Relaxed structures from a DFT study of perovskite NaTaO3; (001) film at -2% biaxial strain

They can include metastable forms, forms that only their symmetry keeps from distorting, and reference structures, such as a clean host or a free molecule. Many lattices were held, and may come from another functional. Learned potentials proposed many of the starting structures, and made any amorphous part.

A crystal, started in the perovskite structure (NaTaO3), loosely relaxed in PBEsol while clamped as a (001) film:
{"group": "Pm", "cell": {"a": 5.44, "b": 7.625, "c": 5.511, "beta": 91.73}, "sites": [["Na", "1a", 0.4967, 0, 0.5305], ["Na", "1a", 0.9801, 0, 0.028], ["Na", "1b", 0.4782, 0.5, 0.4757], ["Na", "1b", 0.9915, 0.5, 0.9846], ["O", "1a", 0.0719, 0, 0.5092], ["O", "1a", 0.409, 0, 0.9646], ["O", "1b", 0.5672, 0.5, 0.0369], ["O", "1b", 0.9055, 0.5, 0.4899], ["O", "2c", 0.2061, 0.28, 0.2204], ["O", "2c", 0.27, 0.3027, 0.7206], ["O", "2c", 0.7075, 0.1971, 0.281], ["O", "2c", 0.7701, 0.2199, 0.783], ["Ta", "2c", 0.4843, 0.2503, 0.0047], ["Ta", "2c", 0.9855, 0.2496, 0.5058]]}

A crystal, started in the perovskite structure (NaTaO3), relaxed in PBEsol while clamped as a (001) film:
{"group": "Pnma", "cell": {"a": 5.392, "b": 7.864, "c": 5.392}, "sites": [["Na", "4c", 0.0226, 0.75, 0.4975], ["O", "4c", 0.0141, 0.25, 0.9449], ["O", "8d", 0.1953, 0.0281, 0.305], ["Ta", "4a", 0, 0, 0]]}

A crystal, started in the perovskite structure (NaTaO3), relaxed in r2SCAN+rVV10 while clamped as a (001) film:
{"group": "Pnma", "cell": {"a": 5.36, "b": 7.815, "c": 5.36}, "sites": [["Na", "4c", 0.0299, 0.75, 0.5], ["O", "4c", 0.0178, 0.25, 0.934], ["O", "8d", 0.1938, 0.034, 0.3066], ["Ta", "4a", 0, 0, 0]]}

A crystal, started in the perovskite structure (NaTaO3), relaxed in LDA while clamped as a (001) film:
{"group": "Pnma", "cell": {"a": 5.331, "b": 7.783, "c": 5.331}, "sites": [["Na", "4c", 0.0285, 0.75, 0.4979], ["O", "4c", 0.0184, 0.25, 0.9355], ["O", "8d", 0.1913, 0.0332, 0.3091], ["Ta", "4a", 0, 0, 0]]}
